Relaxed surfaces of Ni3InAs (Pbcm)

Miller indices refer to the conventional cell with roughly a = 8.2 Å, b = 6.6 Å, c = 5.0 Å. A slab's termination, or an adsorbate's site, needn't be the most stable one. Unless it was free, the lattice is the bulk crystal's, which may come from another functional.

A (100) slab (4 As, 4 In and 12 Ni atoms), relaxed in RPBE:
20
Lattice="5.143 0 0 0 6.7023 0 0 0 21.0178" pbc="T T F"
Ni 1.286 3.879 7.285
Ni 3.857 6.174 7.285
As 3.857 3.702 7.403
As 1.286 6.351 7.403
Ni 0 1.676 7.547
Ni 2.571 1.676 7.547
Ni 0 5.027 9.145
Ni 2.571 5.027 9.145
In 3.857 0.67 9.739
In 1.286 2.681 9.739
In 3.857 4.021 11.279
In 1.286 6.032 11.279
Ni 0 1.676 11.873
Ni 2.571 1.676 11.873
Ni 0 5.027 13.471
Ni 2.571 5.027 13.471
As 3.857 0.351 13.614
As 1.286 3 13.614
Ni 1.286 0.528 13.733
Ni 3.857 2.823 13.733

A (100) slab with N added as an adsorbate (4 As, 4 In, 1 N and 12 Ni atoms), relaxed in RPBE with the first 10 atoms held:
21
Lattice="5.143 0 0 0 6.7023 0 0 0 21.0178" pbc="T T F"
Ni 1.286 3.879 6.035
Ni 3.857 6.174 6.035
As 3.857 3.702 6.153
As 1.286 6.351 6.153
Ni 0 1.676 6.297
Ni 2.571 1.676 6.297
Ni 0 5.027 7.895
Ni 2.571 5.027 7.895
In 3.857 0.67 8.489
In 1.286 2.681 8.489
In 3.846 4.011 10.01
In 1.275 6.009 10.054
Ni 2.576 1.633 10.608
Ni 5.133 1.72 10.619
As 1.341 2.891 12.299
Ni 0.149 4.928 12.434
Ni 2.683 5.259 12.413
Ni 1.181 0.502 12.48
As 3.908 0.585 12.483
Ni 3.714 2.974 12.508
N 3.904 4.465 13.47

A (100) slab (8 As, 8 In and 24 Ni atoms), relaxed in RPBE:
40
Lattice="5.143 0 0 0 6.7023 0 0 0 29.4677" pbc="T T F"
Ni 1.286 3.889 7.279
Ni 3.857 6.164 7.279
As 3.857 3.702 7.396
As 1.286 6.352 7.396
Ni 0 1.676 7.53
Ni 2.571 1.676 7.53
Ni 0 5.027 9.155
Ni 2.571 5.027 9.155
In 3.857 0.669 9.704
In 1.286 2.682 9.704
In 3.857 4.043 11.306
In 1.286 6.011 11.306
Ni 0 1.676 11.839
Ni 2.571 1.676 11.839
As 3.857 0.375 13.443
As 1.286 2.976 13.443
Ni 0 5.027 13.568
Ni 2.571 5.027 13.568
Ni 1.286 0.573 13.842
Ni 3.857 2.778 13.842
Ni 1.286 3.924 15.626
Ni 3.857 6.129 15.626
Ni 0 1.676 15.899
Ni 2.571 1.676 15.899
As 3.857 3.726 16.025
As 1.286 6.327 16.025
Ni 0 5.027 17.629
Ni 2.571 5.027 17.629
In 3.857 0.692 18.161
In 1.286 2.659 18.161
In 3.857 4.02 19.763
In 1.286 6.033 19.763
Ni 0 1.676 20.312
Ni 2.571 1.676 20.312
Ni 0 5.027 21.938
Ni 2.571 5.027 21.938
As 3.857 0.35 22.072
As 1.286 3.001 22.072
Ni 1.286 0.538 22.188
Ni 3.857 2.813 22.188

A (100) slab with H added as an adsorbate (16 As, 1 H, 16 In and 48 Ni atoms), relaxed in RPBE with the first 40 atoms held:
81
Lattice="5.143 6.7023 0 -5.143 6.7023 0 0 0 29.4677" pbc="T T F"
Ni 1.286 3.889 6.029
Ni -1.286 6.164 6.029
Ni 3.857 6.164 6.029
Ni 1.286 10.591 6.029
As -1.286 3.702 6.146
As -3.857 6.352 6.146
As 1.286 6.352 6.146
As -1.286 10.404 6.146
Ni 0 1.676 6.28
Ni -2.571 8.378 6.28
Ni 0 8.378 6.28
Ni 2.571 8.378 6.28
Ni -2.571 5.027 7.905
Ni 0 5.027 7.905
Ni 2.571 5.027 7.905
Ni 0 11.729 7.905
In 1.286 2.682 8.454
In -1.286 7.372 8.454
In 3.857 7.372 8.454
In 1.286 9.384 8.454
In -1.286 4.043 10.056
In -3.857 6.011 10.056
In 1.286 6.011 10.056
In -1.286 10.745 10.056
Ni 0 1.676 10.589
Ni -2.571 8.378 10.589
Ni 0 8.378 10.589
Ni 2.571 8.378 10.589
As 1.286 2.976 12.193
As -1.286 7.077 12.193
As 3.857 7.077 12.193
As 1.286 9.678 12.193
Ni -2.571 5.027 12.318
Ni 0 5.027 12.318
Ni 2.571 5.027 12.318
Ni 0 11.729 12.318
Ni -1.286 2.778 12.592
Ni -3.857 7.275 12.592
Ni 1.286 7.275 12.592
Ni -1.286 9.481 12.592
Ni 1.28 3.924 14.379
Ni -1.289 6.128 14.38
Ni 3.855 6.132 14.38
Ni 1.288 10.625 14.379
Ni -2.572 8.381 14.649
Ni -0.002 8.379 14.65
Ni -0.002 1.673 14.657
Ni 2.57 8.378 14.658
As -1.286 3.724 14.78
As -3.855 6.327 14.776
As 1.282 6.328 14.776
As -1.286 10.433 14.776
Ni -2.571 5.023 16.388
Ni -0.003 5.024 16.388
Ni 2.566 5.031 16.381
Ni 0.003 11.735 16.381
In 1.281 2.658 16.907
In -1.288 7.393 16.896
In 3.855 7.391 16.922
In 1.286 9.361 16.908
In -1.286 3.999 18.529
In -3.836 6.026 18.528
In 1.263 6.027 18.528
In -1.288 10.737 18.507
Ni -2.564 8.383 19.038
Ni -0.013 8.381 19.039
Ni 0.003 1.667 19.079
Ni 2.565 8.374 19.081
Ni 2.566 5.047 20.676
Ni 0.002 11.75 20.676
As 1.329 2.989 20.778
Ni -2.576 4.995 20.788
Ni 0 5 20.788
As -1.288 7.079 20.817
As 3.855 7.058 20.837
As 1.236 9.691 20.777
Ni -3.803 7.251 20.941
Ni 1.23 7.253 20.941
Ni -1.289 9.524 20.929
Ni -1.281 2.773 20.988
H -1.287 4.272 21.685

A (100) slab with CO added as an adsorbate (16 As, 1 C, 16 In, 48 Ni and 1 O atoms), relaxed in RPBE with the first 40 atoms held:
82
Lattice="5.143 6.7023 0 -5.143 6.7023 0 0 0 29.4677" pbc="T T F"
Ni 1.286 3.889 6.029
Ni -1.286 6.164 6.029
Ni 3.857 6.164 6.029
Ni 1.286 10.591 6.029
As -1.286 3.702 6.146
As -3.857 6.352 6.146
As 1.286 6.352 6.146
As -1.286 10.404 6.146
Ni 0 1.676 6.28
Ni -2.571 8.378 6.28
Ni 0 8.378 6.28
Ni 2.571 8.378 6.28
Ni -2.571 5.027 7.905
Ni 0 5.027 7.905
Ni 2.571 5.027 7.905
Ni 0 11.729 7.905
In 1.286 2.682 8.454
In -1.286 7.372 8.454
In 3.857 7.372 8.454
In 1.286 9.384 8.454
In -1.286 4.043 10.056
In -3.857 6.011 10.056
In 1.286 6.011 10.056
In -1.286 10.745 10.056
Ni 0 1.676 10.589
Ni -2.571 8.378 10.589
Ni 0 8.378 10.589
Ni 2.571 8.378 10.589
As 1.286 2.976 12.193
As -1.286 7.077 12.193
As 3.857 7.077 12.193
As 1.286 9.678 12.193
Ni -2.571 5.027 12.318
Ni 0 5.027 12.318
Ni 2.571 5.027 12.318
Ni 0 11.729 12.318
Ni -1.286 2.778 12.592
Ni -3.857 7.275 12.592
Ni 1.286 7.275 12.592
Ni -1.286 9.481 12.592
Ni 1.276 3.926 14.378
Ni -1.284 6.122 14.379
Ni 3.857 6.135 14.376
Ni 1.286 10.628 14.379
Ni -2.572 8.385 14.643
Ni 0.001 8.38 14.639
Ni 0.001 1.672 14.669
Ni 2.574 8.378 14.652
As -1.285 3.72 14.787
As -3.85 6.329 14.777
As 1.284 6.329 14.78
As -1.281 10.437 14.773
Ni -2.568 5.019 16.395
Ni -0.001 5.015 16.396
Ni 2.572 5.028 16.377
Ni 0.007 11.743 16.382
In 1.28 2.657 16.915
In -1.284 7.387 16.872
In 3.862 7.397 16.932
In 1.291 9.358 16.895
In -1.29 3.993 18.544
In -3.844 6.047 18.524
In 1.276 6.018 18.523
In -1.276 10.74 18.499
Ni -2.541 8.376 19.011
Ni -0.013 8.366 19.003
Ni 2.561 8.359 19.074
Ni -0.001 1.696 19.154
As 1.436 2.97 20.743
Ni 2.587 5.06 20.673
As 1.21 9.677 20.723
Ni 0.027 11.761 20.679
As -1.265 7.083 20.8
Ni -0.001 4.898 20.884
Ni -2.54 5.006 20.86
As 3.867 7.064 20.9
Ni -3.749 7.24 20.941
Ni 1.183 7.219 20.93
Ni -1.251 9.526 20.92
Ni -1.444 2.779 21.047
C -1.273 4.197 22.269
O -1.271 4.43 23.434

A (100) slab with CO added as an adsorbate (16 As, 1 C, 16 In, 48 Ni and 1 O atoms), relaxed in RPBE with the first 40 atoms held:
82
Lattice="5.143 6.7023 0 -5.143 6.7023 0 0 0 29.4677" pbc="T T F"
Ni 1.286 3.889 6.029
Ni -1.286 6.164 6.029
Ni 3.857 6.164 6.029
Ni 1.286 10.591 6.029
As -1.286 3.702 6.146
As -3.857 6.352 6.146
As 1.286 6.352 6.146
As -1.286 10.404 6.146
Ni 0 1.676 6.28
Ni -2.571 8.378 6.28
Ni 0 8.378 6.28
Ni 2.571 8.378 6.28
Ni -2.571 5.027 7.905
Ni 0 5.027 7.905
Ni 2.571 5.027 7.905
Ni 0 11.729 7.905
In 1.286 2.682 8.454
In -1.286 7.372 8.454
In 3.857 7.372 8.454
In 1.286 9.384 8.454
In -1.286 4.043 10.056
In -3.857 6.011 10.056
In 1.286 6.011 10.056
In -1.286 10.745 10.056
Ni 0 1.676 10.589
Ni -2.571 8.378 10.589
Ni 0 8.378 10.589
Ni 2.571 8.378 10.589
As 1.286 2.976 12.193
As -1.286 7.077 12.193
As 3.857 7.077 12.193
As 1.286 9.678 12.193
Ni -2.571 5.027 12.318
Ni 0 5.027 12.318
Ni 2.571 5.027 12.318
Ni 0 11.729 12.318
Ni -1.286 2.778 12.592
Ni -3.857 7.275 12.592
Ni 1.286 7.275 12.592
Ni -1.286 9.481 12.592
Ni 1.29 3.925 14.376
Ni -1.278 6.13 14.379
Ni 3.864 6.133 14.375
Ni 1.285 10.64 14.374
Ni -0.004 8.375 14.616
Ni 2.576 8.37 14.615
Ni 0.005 1.693 14.685
Ni -2.577 8.392 14.659
As -1.301 3.727 14.78
As -3.858 6.342 14.787
As 1.282 6.323 14.789
As -1.278 10.432 14.782
Ni -2.578 5.048 16.393
Ni -0.008 4.993 16.385
Ni 2.575 5.014 16.379
Ni 0.004 11.759 16.393
In 1.28 9.37 16.834
In -1.313 7.395 16.883
In 3.883 7.397 16.905
In 1.282 2.671 16.989
In -1.356 4.003 18.541
In 1.275 5.974 18.534
In -1.208 10.743 18.541
In -3.85 6.114 18.559
Ni 0.02 8.315 18.903
Ni 2.524 8.31 18.902
Ni -2.553 8.411 19.143
Ni -0.011 1.686 19.278
Ni 2.619 5.024 20.65
Ni -0.049 4.972 20.661
Ni -2.538 5.238 20.722
As -1.079 7.146 20.709
As 3.58 7.185 20.733
Ni -0.027 12.071 20.748
As 1.332 3.083 20.801
Ni -1.729 2.855 20.923
Ni -0.971 9.578 20.92
Ni 1.238 7.858 21.016
Ni -3.5 7.509 21.308
As 1.225 10.195 21.464
C -3.812 7.165 23.014
O -3.983 6.959 24.14

A (100) slab (16 As, 16 In and 48 Ni atoms), relaxed in RPBE with the first 40 atoms held:
80
Lattice="5.143 6.7023 0 -5.143 6.7023 0 0 0 29.4677" pbc="T T F"
Ni 1.286 3.889 6.029
Ni -1.286 6.164 6.029
Ni 3.857 6.164 6.029
Ni 1.286 10.591 6.029
As -1.286 3.702 6.146
As -3.857 6.352 6.146
As 1.286 6.352 6.146
As -1.286 10.404 6.146
Ni 0 1.676 6.28
Ni -2.571 8.378 6.28
Ni 0 8.378 6.28
Ni 2.571 8.378 6.28
Ni -2.571 5.027 7.905
Ni 0 5.027 7.905
Ni 2.571 5.027 7.905
Ni 0 11.729 7.905
In 1.286 2.682 8.454
In -1.286 7.372 8.454
In 3.857 7.372 8.454
In 1.286 9.384 8.454
In -1.286 4.043 10.056
In -3.857 6.011 10.056
In 1.286 6.011 10.056
In -1.286 10.745 10.056
Ni 0 1.676 10.589
Ni -2.571 8.378 10.589
Ni 0 8.378 10.589
Ni 2.571 8.378 10.589
As 1.286 2.976 12.193
As -1.286 7.077 12.193
As 3.857 7.077 12.193
As 1.286 9.678 12.193
Ni -2.571 5.027 12.318
Ni 0 5.027 12.318
Ni 2.571 5.027 12.318
Ni 0 11.729 12.318
Ni -1.286 2.778 12.592
Ni -3.857 7.275 12.592
Ni 1.286 7.275 12.592
Ni -1.286 9.481 12.592
Ni 1.285 3.925 14.38
Ni -1.287 6.136 14.38
Ni 3.857 6.136 14.379
Ni 1.285 10.627 14.38
Ni 0 1.679 14.657
Ni -2.572 8.382 14.657
Ni -0.001 8.38 14.656
Ni 2.571 8.381 14.656
As -1.286 3.731 14.775
As -3.857 6.331 14.779
As 1.285 6.33 14.778
As -1.285 10.433 14.775
Ni -2.572 5.03 16.382
Ni -0.001 5.03 16.381
Ni 2.572 5.03 16.381
Ni -0.001 11.733 16.382
In 1.286 2.663 16.916
In -1.286 7.397 16.915
In 3.857 7.397 16.915
In 1.285 9.365 16.915
In -1.286 4.025 18.518
In -3.858 6.038 18.519
In 1.285 6.034 18.518
In -1.286 10.727 18.518
Ni -0.001 1.68 19.068
Ni -2.571 8.382 19.068
Ni 0 8.38 19.066
Ni 2.571 8.38 19.065
Ni -2.571 5.031 20.69
Ni 0 5.028 20.689
Ni 2.571 5.028 20.689
Ni 0 11.733 20.69
As 1.286 3.006 20.819
As -1.285 7.054 20.817
As 3.855 7.054 20.816
As 1.286 9.709 20.815
Ni -1.293 2.807 20.945
Ni -3.857 7.254 20.945
Ni 1.285 7.252 20.941
Ni -1.281 9.509 20.944
